Relaxed surfaces of Mn5Ir (Cmmm)

Miller indices refer to the conventional cell with roughly a = 3.7 Å, b = 11.1 Å, c = 3.6 Å. A slab's termination, or an adsorbate's site, needn't be the most stable one. Unless it was free, the lattice is the bulk crystal's, which may come from another functional.

A (131) slab (4 Ir and 20 Mn atoms, net moment 14.5 μB), relaxed in r2SCAN:
24
Lattice="5.4405 0 0 1.4119 7.0076 0 0 0 21.0177" pbc="T T F"
Mn 4.129 0.635 7.039
Mn 1.361 0.593 7.082
Mn 2.625 3.015 7.136
Mn 4.142 5.324 7.108
Mn 5.407 3.063 7.223
Ir 1.4 5.368 7.339
Mn 5.394 1.518 9.388
Mn 2.676 1.553 9.399
Mn 1.349 3.819 9.446
Ir 4.05 3.842 9.376
Mn 5.435 6.123 9.368
Mn 2.744 6.16 9.378
Ir 1.321 2.254 11.642
Mn 4.022 2.278 11.571
Mn 2.695 4.544 11.619
Mn 5.418 4.579 11.63
Mn 4.039 6.945 11.64
Mn 6.788 6.982 11.65
Ir 3.971 0.729 13.679
Mn 5.405 3.034 13.795
Mn 1.23 0.773 13.91
Mn 2.747 3.082 13.881
Mn 4.01 5.504 13.935
Mn 1.243 5.462 13.978

A (131) slab with O added as an adsorbate (8 Ir, 40 Mn and 1 O atoms, net moment 28.7 μB), relaxed in r2SCAN with the first 24 atoms held:
49
Lattice="-4.0286 7.0076 0 -6.8525 -7.0076 0 0 0 21.0177" pbc="T T F"
Mn -9.52 0.593 5.832
Mn -6.752 0.635 5.789
Mn -4.079 0.593 5.832
Mn -1.312 0.635 5.789
Mn -4.228 -3.992 5.886
Mn -8.151 -1.684 5.858
Mn -2.711 -1.684 5.858
Mn -2.816 3.015 5.886
Mn -6.886 -3.944 5.973
Mn -5.474 3.063 5.973
Ir -5.452 -1.64 6.089
Ir -4.04 5.368 6.089
Mn -6.899 -5.49 8.138
Ir -8.243 -3.165 8.126
Mn -6.858 -0.885 8.118
Mn -1.417 -0.885 8.118
Mn -9.549 -0.848 8.128
Mn -4.108 -0.848 8.128
Mn -5.487 1.518 8.138
Mn -8.205 1.553 8.149
Mn -2.765 1.553 8.149
Ir -6.831 3.842 8.126
Mn -5.503 -3.189 8.196
Mn -4.091 3.819 8.196
Mn -6.86 2.288 10.314
Mn -1.417 2.273 10.301
Ir -5.531 -4.763 10.419
Mn -4.164 -2.463 10.36
Mn -6.871 -2.432 10.383
Mn -8.251 -0.072 10.392
Mn -2.818 -0.062 10.375
Mn -5.499 -0.021 10.392
Mn -0.059 -0.03 10.402
Ir -4.128 2.258 10.377
Mn -2.733 4.545 10.375
Mn -5.447 4.595 10.402
Ir -1.529 0.737 12.4
Ir -6.896 0.756 12.399
Mn -5.476 3.045 12.546
Mn -6.906 -3.983 12.554
Mn -4.109 -3.92 12.63
Mn -2.72 3.06 12.587
Mn -5.618 -1.542 12.718
Mn -2.853 -1.506 12.659
Mn -9.672 0.799 12.698
Mn -4.219 0.77 12.653
Mn -8.261 -1.507 12.765
Mn -4.241 5.471 12.761
O -9.7 -0.782 13.752

A (131) slab (8 Ir and 40 Mn atoms, net moment 29 μB), relaxed in r2SCAN with the first 24 atoms held:
48
Lattice="-4.0286 7.0076 0 -6.8525 -7.0076 0 0 0 21.0177" pbc="T T F"
Mn -9.52 0.593 5.832
Mn -6.752 0.635 5.789
Mn -4.079 0.593 5.832
Mn -1.312 0.635 5.789
Mn -4.228 -3.992 5.886
Mn -8.151 -1.684 5.858
Mn -2.711 -1.684 5.858
Mn -2.816 3.015 5.886
Mn -6.886 -3.944 5.973
Mn -5.474 3.063 5.973
Ir -5.452 -1.64 6.089
Ir -4.04 5.368 6.089
Mn -6.899 -5.49 8.138
Ir -8.243 -3.165 8.126
Mn -6.858 -0.885 8.118
Mn -1.417 -0.885 8.118
Mn -9.549 -0.848 8.128
Mn -4.108 -0.848 8.128
Mn -5.487 1.518 8.138
Mn -8.205 1.553 8.149
Mn -2.765 1.553 8.149
Ir -6.831 3.842 8.126
Mn -5.503 -3.189 8.196
Mn -4.091 3.819 8.196
Mn -6.86 2.279 10.32
Mn -1.421 2.278 10.322
Ir -5.533 -4.753 10.393
Mn -4.162 -2.464 10.369
Mn -6.879 -2.429 10.379
Mn -8.258 -0.063 10.392
Mn -2.818 -0.063 10.389
Mn -5.507 -0.024 10.4
Mn -0.068 -0.025 10.403
Ir -4.122 2.256 10.392
Mn -2.747 4.545 10.369
Mn -5.467 4.58 10.379
Ir -6.915 0.732 12.429
Ir -1.477 0.732 12.43
Mn -6.894 -3.972 12.543
Mn -5.483 3.036 12.544
Mn -4.11 -3.926 12.634
Mn -2.697 3.085 12.631
Mn -8.296 -1.5 12.693
Mn -5.62 -1.544 12.728
Mn -2.851 -1.502 12.685
Mn -9.657 0.775 12.66
Mn -4.214 0.777 12.662
Mn -4.207 5.463 12.731

A (131) slab with H added as an adsorbate (1 H, 8 Ir and 40 Mn atoms, net moment 28.6 μB), relaxed in r2SCAN with the first 24 atoms held:
49
Lattice="-4.0286 7.0076 0 -6.8525 -7.0076 0 0 0 21.0177" pbc="T T F"
Mn -9.52 0.593 5.832
Mn -6.752 0.635 5.789
Mn -4.079 0.593 5.832
Mn -1.312 0.635 5.789
Mn -4.228 -3.992 5.886
Mn -8.151 -1.684 5.858
Mn -2.711 -1.684 5.858
Mn -2.816 3.015 5.886
Mn -6.886 -3.944 5.973
Mn -5.474 3.063 5.973
Ir -5.452 -1.64 6.089
Ir -4.04 5.368 6.089
Mn -6.899 -5.49 8.138
Ir -8.243 -3.165 8.126
Mn -6.858 -0.885 8.118
Mn -1.417 -0.885 8.118
Mn -9.549 -0.848 8.128
Mn -4.108 -0.848 8.128
Mn -5.487 1.518 8.138
Mn -8.205 1.553 8.149
Mn -2.765 1.553 8.149
Ir -6.831 3.842 8.126
Mn -5.503 -3.189 8.196
Mn -4.091 3.819 8.196
Mn -4.15 -2.457 10.345
Mn -6.856 2.283 10.33
Mn -1.399 2.285 10.337
Ir -5.523 -4.748 10.404
Mn -6.871 -2.422 10.375
Mn -8.246 -0.062 10.382
Mn -2.808 -0.053 10.386
Mn -5.505 -0.03 10.416
Mn -0.057 -0.024 10.393
Ir -4.113 2.253 10.387
Mn -2.745 4.542 10.362
Mn -5.458 4.58 10.37
Ir -6.924 0.727 12.437
Ir -1.465 0.716 12.43
Mn -5.474 3.023 12.536
Mn -6.896 -3.986 12.568
Mn -4.106 -3.924 12.633
Mn -9.649 0.75 12.637
Mn -2.703 3.067 12.641
Mn -5.62 -1.571 12.71
Mn -8.281 -1.513 12.655
Mn -2.842 -1.512 12.674
Mn -4.222 0.755 12.662
Mn -4.199 5.452 12.722
H -5.477 -3.162 13.611

A (131) slab with H added as an adsorbate (1 H, 8 Ir and 40 Mn atoms, net moment 28.5 μB), relaxed in r2SCAN with the first 24 atoms held:
49
Lattice="-4.0286 7.0076 0 -6.8525 -7.0076 0 0 0 21.0177" pbc="T T F"
Mn -9.52 0.593 5.832
Mn -6.752 0.635 5.789
Mn -4.079 0.593 5.832
Mn -1.312 0.635 5.789
Mn -4.228 -3.992 5.886
Mn -8.151 -1.684 5.858
Mn -2.711 -1.684 5.858
Mn -2.816 3.015 5.886
Mn -6.886 -3.944 5.973
Mn -5.474 3.063 5.973
Ir -5.452 -1.64 6.089
Ir -4.04 5.368 6.089
Mn -6.899 -5.49 8.138
Ir -8.243 -3.165 8.126
Mn -6.858 -0.885 8.118
Mn -1.417 -0.885 8.118
Mn -9.549 -0.848 8.128
Mn -4.108 -0.848 8.128
Mn -5.487 1.518 8.138
Mn -8.205 1.553 8.149
Mn -2.765 1.553 8.149
Ir -6.831 3.842 8.126
Mn -5.503 -3.189 8.196
Mn -4.091 3.819 8.196
Mn -4.151 -2.455 10.33
Mn -6.856 2.278 10.324
Mn -1.416 2.276 10.324
Ir -5.521 -4.747 10.401
Mn -6.874 -2.433 10.381
Mn -8.252 -0.063 10.391
Mn -2.817 -0.063 10.398
Mn -5.508 -0.028 10.404
Mn -0.064 -0.021 10.404
Ir -4.119 2.255 10.381
Mn -2.749 4.545 10.369
Mn -5.469 4.578 10.383
Ir -6.914 0.72 12.437
Ir -1.481 0.714 12.442
Mn -6.912 -3.998 12.548
Mn -5.471 3.018 12.536
Mn -4.114 -3.933 12.595
Mn -2.703 3.07 12.633
Mn -5.601 -1.57 12.691
Mn -8.273 -1.512 12.671
Mn -2.851 -1.524 12.682
Mn -9.653 0.768 12.659
Mn -4.219 0.783 12.652
Mn -4.203 5.456 12.738
H -4.291 -2.475 13.627

A (131) slab with S added as an adsorbate (8 Ir, 40 Mn and 1 S atoms, net moment 28.7 μB), relaxed in r2SCAN with the first 24 atoms held:
49
Lattice="-4.0286 7.0076 0 -6.8525 -7.0076 0 0 0 21.0177" pbc="T T F"
Mn -9.52 0.593 5.832
Mn -6.752 0.635 5.789
Mn -4.079 0.593 5.832
Mn -1.312 0.635 5.789
Mn -4.228 -3.992 5.886
Mn -8.151 -1.684 5.858
Mn -2.711 -1.684 5.858
Mn -2.816 3.015 5.886
Mn -6.886 -3.944 5.973
Mn -5.474 3.063 5.973
Ir -5.452 -1.64 6.089
Ir -4.04 5.368 6.089
Mn -6.899 -5.49 8.138
Ir -8.243 -3.165 8.126
Mn -6.858 -0.885 8.118
Mn -1.417 -0.885 8.118
Mn -9.549 -0.848 8.128
Mn -4.108 -0.848 8.128
Mn -5.487 1.518 8.138
Mn -8.205 1.553 8.149
Mn -2.765 1.553 8.149
Ir -6.831 3.842 8.126
Mn -5.503 -3.189 8.196
Mn -4.091 3.819 8.196
Mn -6.842 2.281 10.329
Mn -1.423 2.283 10.327
Ir -5.527 -4.756 10.383
Mn -4.157 -2.468 10.362
Mn -6.877 -2.431 10.376
Mn -8.251 -0.059 10.384
Mn -2.812 -0.062 10.382
Mn -5.493 -0.029 10.409
Mn -0.066 -0.036 10.417
Ir -4.115 2.254 10.394
Mn -2.748 4.546 10.354
Mn -5.456 4.578 10.384
Ir -6.935 0.709 12.423
Ir -1.482 0.737 12.416
Mn -6.88 -3.98 12.531
Mn -4.125 -3.938 12.63
Mn -5.525 3.007 12.565
Mn -2.664 3.071 12.628
Mn -8.28 -1.515 12.67
Mn -5.613 -1.545 12.733
Mn -2.85 -1.489 12.651
Mn -9.665 0.764 12.659
Mn -4.222 0.789 12.663
Mn -4.218 5.452 12.765
S -4.121 3.668 14.278

A (131) slab with S added as an adsorbate (8 Ir, 40 Mn and 1 S atoms, net moment 28.7 μB), relaxed in r2SCAN with the first 24 atoms held:
49
Lattice="-4.0286 7.0076 0 -6.8525 -7.0076 0 0 0 21.0177" pbc="T T F"
Mn -9.52 0.593 5.832
Mn -6.752 0.635 5.789
Mn -4.079 0.593 5.832
Mn -1.312 0.635 5.789
Mn -4.228 -3.992 5.886
Mn -8.151 -1.684 5.858
Mn -2.711 -1.684 5.858
Mn -2.816 3.015 5.886
Mn -6.886 -3.944 5.973
Mn -5.474 3.063 5.973
Ir -5.452 -1.64 6.089
Ir -4.04 5.368 6.089
Mn -6.899 -5.49 8.138
Ir -8.243 -3.165 8.126
Mn -6.858 -0.885 8.118
Mn -1.417 -0.885 8.118
Mn -9.549 -0.848 8.128
Mn -4.108 -0.848 8.128
Mn -5.487 1.518 8.138
Mn -8.205 1.553 8.149
Mn -2.765 1.553 8.149
Ir -6.831 3.842 8.126
Mn -5.503 -3.189 8.196
Mn -4.091 3.819 8.196
Mn -6.85 2.279 10.321
Mn -1.411 2.282 10.318
Ir -5.514 -4.753 10.404
Mn -4.141 -2.459 10.358
Mn -6.864 -2.427 10.394
Mn -8.246 -0.066 10.377
Mn -2.803 -0.064 10.397
Mn -5.499 -0.04 10.411
Mn -0.052 -0.018 10.397
Ir -4.114 2.255 10.383
Mn -2.747 4.544 10.363
Mn -5.463 4.584 10.384
Ir -6.929 0.735 12.412
Ir -1.453 0.736 12.431
Mn -6.907 -3.99 12.541
Mn -5.463 3.024 12.528
Mn -4.11 -3.944 12.626
Mn -4.206 0.79 12.636
Mn -2.694 3.082 12.632
Mn -8.275 -1.51 12.654
Mn -2.795 -1.486 12.725
Mn -9.64 0.761 12.656
Mn -4.186 5.46 12.721
Mn -5.644 -1.528 12.771
S -4.195 -2.419 14.325

A (131) slab with O2H added as an adsorbate (1 H, 8 Ir, 40 Mn and 2 O atoms, net moment 29.7 μB), relaxed in r2SCAN with the first 24 atoms held:
51
Lattice="-4.0286 7.0076 0 -6.8525 -7.0076 0 0 0 21.0177" pbc="T T F"
Mn -9.52 0.593 5.832
Mn -6.752 0.635 5.789
Mn -4.079 0.593 5.832
Mn -1.312 0.635 5.789
Mn -4.228 -3.992 5.886
Mn -8.151 -1.684 5.858
Mn -2.711 -1.684 5.858
Mn -2.816 3.015 5.886
Mn -6.886 -3.944 5.973
Mn -5.474 3.063 5.973
Ir -5.452 -1.64 6.089
Ir -4.04 5.368 6.089
Mn -6.899 -5.49 8.138
Ir -8.243 -3.165 8.126
Mn -6.858 -0.885 8.118
Mn -1.417 -0.885 8.118
Mn -9.549 -0.848 8.128
Mn -4.108 -0.848 8.128
Mn -5.487 1.518 8.138
Mn -8.205 1.553 8.149
Mn -2.765 1.553 8.149
Ir -6.831 3.842 8.126
Mn -5.503 -3.189 8.196
Mn -4.091 3.819 8.196
Mn -6.864 2.271 10.287
Mn -1.411 2.292 10.316
Ir -5.53 -4.75 10.414
Mn -4.14 -2.455 10.385
Mn -6.853 -2.432 10.36
Mn -8.256 -0.102 10.399
Mn -2.788 -0.057 10.377
Mn -5.5 -0.047 10.38
Mn -0.047 -0.022 10.364
Ir -4.138 2.251 10.411
Mn -2.726 4.541 10.393
Mn -5.471 4.581 10.381
Ir -6.959 0.771 12.352
Ir -1.443 0.756 12.397
Mn -6.863 -3.966 12.611
Mn -4.1 -3.914 12.613
Mn -9.648 0.783 12.628
Mn -4.23 0.765 12.589
Mn -5.454 3.037 12.592
Mn -2.741 3.051 12.627
Mn -4.13 5.492 12.657
Mn -8.311 -1.475 12.821
Mn -5.623 -1.5 12.803
Mn -2.788 -1.447 12.752
O -6.963 -2.471 13.742
H -4.293 -0.617 13.702
O -6.767 3.87 13.657

A (131) slab with Mn12 beyond the crystal's formula (3 Ir and 27 Mn atoms, net moment 24.9 μB), relaxed in r2SCAN:
30
Lattice="5.4405 0 0 1.4119 7.0076 0 0 0 23.2292" pbc="T T F"
Mn 1.336 5.372 7.011
Mn 4.035 0.676 7.147
Mn 4.106 5.332 7.103
Mn 1.307 0.613 7.168
Mn 2.629 2.974 7.192
Mn 5.371 3.057 7.206
Mn 5.456 6.109 9.347
Mn 2.676 1.53 9.436
Mn 5.385 1.508 9.41
Mn 1.33 3.818 9.416
Ir 4.057 3.837 9.383
Mn 2.744 6.154 9.383
Ir 1.308 2.257 11.615
Mn 4.029 2.257 11.615
Mn 2.683 4.548 11.587
Mn 5.392 4.566 11.588
Mn 4.077 6.955 11.641
Mn 6.786 6.973 11.642
Mn 1.287 0.695 13.813
Ir 4.001 0.676 13.846
Mn 2.672 3.005 13.819
Mn 5.381 2.983 13.793
Mn 1.284 5.366 13.846
Mn 4.013 5.411 13.882
Mn 2.686 1.456 16.024
Mn 5.428 1.539 16.038
Mn 4.022 3.837 16.082
Mn 1.31 3.9 16.062
Mn 5.363 6.189 16.126
Mn 2.693 6.149 16.218

A (131) slab with Mn12 beyond the crystal's formula (8 Ir and 52 Mn atoms, net moment 42.3 μB), relaxed in r2SCAN:
60
Lattice="7.1485 0 0 -2.1492 10.6667 0 0 0 23.2292" pbc="T T F"
Mn 3.377 10.391 6.985
Mn 0.409 1.494 7.1
Mn 4.971 2.416 7.122
Mn 2.414 3.373 7.142
Mn -0.207 4.152 7.117
Mn -0.71 6.758 7.079
Mn 3.882 7.598 7.101
Mn -1.286 9.468 7.136
Mn 2.998 0.662 7.212
Mn 1.912 5.978 7.23
Mn 1.289 8.652 7.181
Ir 4.467 5.035 7.361
Mn 5.997 1.198 9.317
Mn 1.463 0.352 9.393
Ir 3.491 2.103 9.389
Mn 0.968 3.014 9.422
Mn 5.509 3.858 9.413
Mn 2.931 4.765 9.445
Mn 0.405 5.692 9.409
Mn 4.922 6.55 9.394
Ir 2.411 7.466 9.388
Mn -0.106 8.351 9.422
Mn 4.427 9.196 9.353
Mn 1.864 10.117 9.404
Mn 7.096 0.066 11.622
Mn 4.468 0.949 11.589
Mn 1.933 1.83 11.615
Mn 6.547 2.711 11.641
Mn 3.919 3.594 11.607
Ir 1.399 4.489 11.626
Mn 3.389 6.283 11.6
Mn 0.859 7.163 11.615
Mn 5.476 8.043 11.629
Mn 2.834 8.943 11.574
Ir 0.318 9.837 11.603
Mn 6.032 5.384 11.656
Mn 2.898 0.646 13.807
Ir 0.375 1.557 13.84
Mn 2.403 3.308 13.836
Mn -0.146 4.209 13.825
Mn 1.823 5.975 13.807
Ir -0.694 6.861 13.841
Mn 3.944 7.776 13.835
Mn 1.313 8.634 13.82
Mn -1.214 9.561 13.784
Mn 3.356 10.468 13.817
Mn 5.018 2.462 13.912
Mn 4.439 5.13 13.876
Ir 4.399 9.292 15.868
Mn 0.868 2.998 16.017
Mn 0.428 5.675 16.048
Mn -0.194 8.348 15.999
Mn 1.453 0.286 16.087
Mn 6.043 1.243 16.107
Mn 3.458 2.165 16.129
Mn 3.003 4.859 16.093
Mn 4.983 6.728 16.128
Mn 2.427 7.568 16.15
Mn 1.924 10.175 16.112
Mn 5.489 3.935 16.244

A (131) slab (5 Ir and 25 Mn atoms, net moment 17.6 μB), relaxed in r2SCAN:
30
Lattice="5.4405 0 0 1.4119 7.0076 0 0 0 23.2292" pbc="T T F"
Mn 4.128 0.635 7.039
Mn 1.362 0.592 7.086
Mn 2.629 3.016 7.132
Mn 4.145 5.319 7.122
Mn 5.408 3.059 7.223
Ir 1.4 5.369 7.335
Mn 5.379 1.515 9.394
Mn 2.669 1.558 9.405
Mn 1.35 3.822 9.429
Ir 4.057 3.833 9.392
Mn 5.434 6.123 9.365
Mn 2.745 6.163 9.387
Ir 1.308 2.257 11.615
Mn 4.029 2.257 11.615
Mn 2.683 4.547 11.59
Mn 5.391 4.564 11.598
Mn 4.078 6.956 11.631
Mn 6.786 6.974 11.639
Mn 1.266 0.691 13.8
Ir 4.001 0.68 13.837
Mn 2.678 2.998 13.835
Mn 5.388 2.955 13.824
Mn 1.284 5.358 13.842
Mn 4.035 5.397 13.864
Ir 2.628 6.152 15.894
Mn 2.65 1.454 16.006
Mn 5.428 1.497 16.097
Mn 1.254 3.921 16.143
Mn 5.324 6.202 16.107
Mn 3.929 3.878 16.19

A (131) slab with Mn14 beyond the crystal's formula (8 Ir and 54 Mn atoms, net moment 32.2 μB), relaxed in r2SCAN:
62
Lattice="8.0831 0 0 -2.66 9.4333 0 0 0 27.6521" pbc="T T F"
Mn 7.881 0.43 7.476
Mn 5.211 1.566 9.255
Mn 6.638 3.887 9.346
Mn 2.538 6.409 9.322
Mn 3.908 8.686 9.346
Mn -1.34 8.753 9.316
Mn 2.583 1.659 9.411
Mn 1.247 3.995 9.352
Mn 3.982 4.094 9.364
Mn -0.11 6.365 9.374
Mn 5.338 6.466 9.392
Mn -0.076 1.701 9.519
Ir 1.274 8.698 9.573
Mn 0.01 0.108 11.603
Mn 2.616 0.131 11.619
Mn 5.315 0.161 11.575
Ir 4.014 2.488 11.553
Mn 6.682 2.471 11.628
Mn 2.724 4.819 11.639
Mn -0.052 4.873 11.603
Mn 5.369 4.857 11.594
Ir -1.366 7.19 11.591
Mn 1.324 7.187 11.632
Mn 4.059 7.199 11.636
Mn 1.317 2.517 11.66
Ir 1.306 0.912 13.828
Mn 3.985 0.944 13.789
Mn 2.66 3.277 13.826
Mn 5.318 3.299 13.768
Ir 4.014 5.642 13.825
Mn -1.408 5.662 13.8
Mn -0.062 8.008 13.794
Mn 5.372 7.994 13.826
Mn 6.728 0.892 13.852
Mn 0.002 3.255 13.884
Mn 1.335 5.61 13.863
Mn 2.722 7.98 13.858
Mn 2.596 1.735 16.013
Mn 5.372 1.681 16.049
Mn 4.003 4.038 15.992
Mn 6.721 4.083 16.024
Mn 2.704 6.423 16.033
Mn 5.31 6.446 16.049
Mn -1.399 8.789 16.017
Mn 1.336 8.8 16.02
Mn -0.049 1.697 16.059
Ir 1.306 4.066 16.099
Mn 0.005 6.393 16.077
Ir 4.026 8.797 16.061
Mn 5.396 4.853 18.133
Ir 1.386 7.289 18.079
Mn 2.737 4.895 18.242
Mn -0.018 0.089 18.26
Mn 2.782 0.145 18.33
Mn 5.43 0.189 18.278
Mn 1.338 2.46 18.288
Mn 4.073 2.559 18.3
Mn 6.765 2.667 18.306
Mn 4 7.234 18.336
Mn -1.248 7.302 18.306
Mn 0.109 4.988 18.397
Mn 5.522 6.124 20.176

A (131) slab with Mn22 beyond the crystal's formula (6 Ir and 52 Mn atoms, net moment 42.2 μB), relaxed in r2SCAN:
58
Lattice="5.4405 0 0 2.8239 14.0153 0 0 0 27.6205" pbc="T T F"
Mn 5.424 1.457 9.317
Mn 5.474 5.947 9.299
Mn 4.117 13.057 9.332
Mn 6.911 13.123 9.296
Mn 2.678 1.275 9.433
Mn 1.696 3.656 9.381
Mn 2.749 6.113 9.363
Mn 4.029 8.384 9.414
Mn 6.705 8.402 9.383
Mn 2.855 10.681 9.358
Mn 5.593 10.806 9.364
Ir 1.295 2.253 11.539
Mn 2.75 4.561 11.549
Mn 5.465 4.558 11.524
Mn 4 2.229 11.552
Mn 4.054 6.914 11.622
Mn 6.759 6.954 11.625
Ir 2.71 9.236 11.587
Mn 5.41 9.243 11.63
Mn 4.058 11.542 11.604
Mn 6.832 11.57 11.593
Mn 5.429 13.907 11.649
Mn 8.142 13.963 11.594
Mn 5.38 2.968 13.745
Mn 1.274 0.673 13.81
Ir 3.994 0.673 13.81
Mn 2.654 2.972 13.768
Mn 1.331 5.372 13.815
Mn 4.041 5.379 13.85
Mn 2.686 7.68 13.81
Ir 5.406 7.68 13.81
Mn 4.041 9.989 13.805
Mn 6.771 9.982 13.771
Mn 2.718 12.388 13.853
Mn 5.432 12.393 13.875
Mn 2.67 1.398 16.026
Mn 5.383 1.454 15.972
Mn 1.313 3.819 16.016
Mn 3.98 3.791 16.028
Ir 2.662 6.125 16.033
Mn 5.402 6.118 15.99
Mn 4.053 8.407 15.995
Mn 6.758 8.447 15.998
Mn 2.622 10.8 16.071
Mn 5.347 10.802 16.097
Ir 4.077 13.108 16.082
Mn 6.812 13.132 16.069
Mn 5.31 0.07 18.187
Mn 4.107 6.959 18.237
Mn 6.783 6.977 18.207
Mn 3.675 11.705 18.239
Mn 3.901 2.237 18.324
Mn 1.254 2.304 18.288
Mn 5.219 4.555 18.256
Mn 2.516 4.68 18.262
Mn 2.623 9.248 18.257
Mn 5.338 9.414 18.322
Mn 5.388 13.904 18.303

A (131) slab with Mn20 beyond the crystal's formula (8 Ir and 60 Mn atoms, net moment 40.8 μB), relaxed in r2SCAN:
68
Lattice="5.4405 0 0 2.8239 14.0153 0 0 0 27.6521" pbc="T T F"
Mn 1.057 0.696 7.153
Mn 3.76 0.67 7.202
Mn 5.179 3.142 7.364
Mn 2.475 3.154 7.352
Mn 2.75 6.05 9.217
Mn 5.498 10.827 9.167
Mn 5.439 6.016 9.284
Mn 2.834 10.81 9.257
Mn 6.971 13.121 9.275
Mn 4.256 13.19 9.282
Mn 5.369 1.508 9.445
Mn 6.776 8.401 9.364
Mn 4.06 8.487 9.371
Mn 2.635 1.532 9.469
Ir 4.005 3.824 9.489
Mn 1.283 3.803 9.573
Ir 2.716 9.281 11.547
Mn 4.126 11.553 11.494
Mn 6.851 11.594 11.536
Mn 4.021 6.956 11.595
Mn 6.746 6.969 11.62
Mn 5.433 9.258 11.583
Mn 5.481 13.947 11.616
Mn 8.199 13.972 11.632
Ir 1.306 2.243 11.687
Mn 4.015 2.256 11.657
Mn 2.642 4.557 11.659
Mn 5.36 4.578 11.679
Mn 6.781 9.962 13.75
Mn 1.274 0.673 13.826
Ir 3.994 0.673 13.826
Mn 5.365 2.972 13.847
Mn 2.686 7.68 13.826
Ir 5.406 7.68 13.826
Mn 4.056 9.984 13.755
Mn 2.724 12.367 13.791
Mn 5.447 12.389 13.805
Mn 2.647 2.994 13.862
Mn 1.315 5.377 13.897
Mn 4.031 5.399 13.902
Mn 2.613 1.388 16.02
Mn 5.331 1.414 16.037
Mn 4.066 8.392 16.032
Mn 2.73 10.804 15.994
Mn 5.452 10.783 15.973
Ir 4.066 13.118 15.965
Mn 6.797 13.104 15.995
Mn 3.961 3.767 16.117
Ir 2.655 6.08 16.105
Mn 5.379 6.102 16.069
Mn 6.791 8.405 16.057
Mn 1.246 3.808 16.158
Mn 4.089 11.558 18.079
Ir 6.807 11.537 18.163
Mn 8.177 13.829 18.183
Mn 5.443 13.852 18.207
Mn 6.752 6.874 18.281
Mn 4.036 6.96 18.288
Mn 1.115 2.171 18.37
Mn 3.841 2.24 18.377
Mn 2.537 4.551 18.395
Mn 2.622 9.311 18.435
Mn 5.373 9.344 18.368
Mn 5.314 4.534 18.485
Mn 2.896 12.207 20.3
Mn 5.633 12.219 20.288
Mn 1.491 0.65 20.499
Mn 4.228 0.675 20.45

A (131) slab with Mn14 beyond the crystal's formula (3 Ir and 29 Mn atoms, net moment 13.7 μB), relaxed in r2SCAN:
32
Lattice="5.4405 0 0 1.4119 7.0076 0 0 0 27.6521" pbc="T T F"
Mn 1.853 5.8 7.563
Mn 5.41 1.389 9.25
Mn 1.442 3.694 9.325
Mn 4.106 3.819 9.27
Mn 2.632 1.314 9.393
Mn 5.401 6.114 9.36
Mn 2.737 6.048 9.721
Ir 1.304 2.22 11.548
Mn 4.011 2.206 11.523
Mn 5.383 4.556 11.562
Mn 6.74 6.951 11.624
Mn 2.632 4.487 11.671
Mn 4.076 6.918 11.712
Mn 5.375 2.967 13.736
Mn 1.274 0.673 13.826
Ir 3.994 0.673 13.826
Mn 2.664 2.959 13.794
Mn 1.295 5.394 13.858
Mn 4.025 5.386 13.916
Mn 5.324 1.436 15.94
Mn 2.66 1.403 16.028
Mn 1.328 3.866 15.981
Mn 4.018 3.797 16.09
Ir 2.656 6.133 16.105
Mn 5.389 6.147 16.129
Mn 1.222 2.305 17.932
Mn 5.356 0.032 18.259
Mn 3.999 2.24 18.293
Mn 2.518 4.66 18.327
Mn 5.294 4.534 18.382
Mn 3.99 6.964 18.402
Mn 2.106 2.554 20.089

A (131) slab with Mn30 beyond the crystal's formula (6 Ir and 60 Mn atoms, net moment 40.4 μB), relaxed in r2SCAN:
66
Lattice="5.4405 0 0 2.8239 14.0153 0 0 0 25.4407" pbc="T T F"
Mn 4.184 5.327 7.011
Mn 2.856 12.293 7.034
Mn 1.507 5.186 7.149
Mn 2.948 7.64 7.061
Mn 5.694 7.63 7.117
Mn 5.519 12.401 7.104
Mn 4.201 10 7.182
Mn 6.896 10.053 7.241
Mn 0.985 0.746 7.334
Mn 6.931 13.143 9.215
Mn 1.287 3.726 9.279
Mn 4.02 3.77 9.289
Mn 5.385 6.091 9.334
Mn 2.673 6.16 9.31
Mn 4.113 8.541 9.428
Mn 6.823 8.547 9.438
Mn 2.807 10.833 9.432
Ir 5.51 10.867 9.39
Mn 4.201 13.175 9.372
Mn 2.676 1.498 9.504
Mn 5.335 1.47 9.503
Mn 2.681 4.544 11.514
Ir 1.295 2.277 11.6
Mn 5.427 4.574 11.589
Mn 4.042 6.927 11.595
Mn 6.767 6.965 11.622
Ir 2.748 9.258 11.645
Mn 5.448 9.274 11.62
Mn 4.123 11.559 11.603
Mn 6.834 11.573 11.587
Mn 5.484 13.937 11.641
Mn 8.183 13.957 11.621
Mn 4.02 2.249 11.672
Mn 1.283 0.68 13.769
Ir 4.007 0.652 13.841
Mn 2.642 3.008 13.799
Mn 5.383 2.988 13.82
Mn 4.004 5.386 13.838
Mn 2.678 7.671 13.821
Ir 5.379 7.686 13.795
Mn 4.084 10.018 13.846
Mn 6.8 9.979 13.818
Mn 1.292 5.372 13.854
Mn 2.7 12.37 13.851
Mn 5.445 12.401 13.927
Mn 2.627 1.432 15.936
Mn 5.408 1.459 15.938
Mn 5.32 6.112 16.009
Mn 4.014 8.403 16.013
Mn 6.744 8.398 16.003
Mn 3.925 3.77 16.068
Ir 2.616 6.078 16.051
Mn 5.453 10.784 16.131
Mn 2.741 10.853 16.107
Mn 1.195 3.802 16.226
Mn 4.106 13.175 16.152
Mn 6.84 13.219 16.162
Mn 4.318 2.184 18.106
Mn 6.671 6.892 18.2
Mn 2.607 4.544 18.337
Mn 3.925 6.945 18.258
Mn 2.432 9.314 18.323
Mn 6.619 11.758 18.291
Mn 5.271 4.652 18.407
Mn 5.179 9.305 18.38
Mn 3.942 11.617 18.429
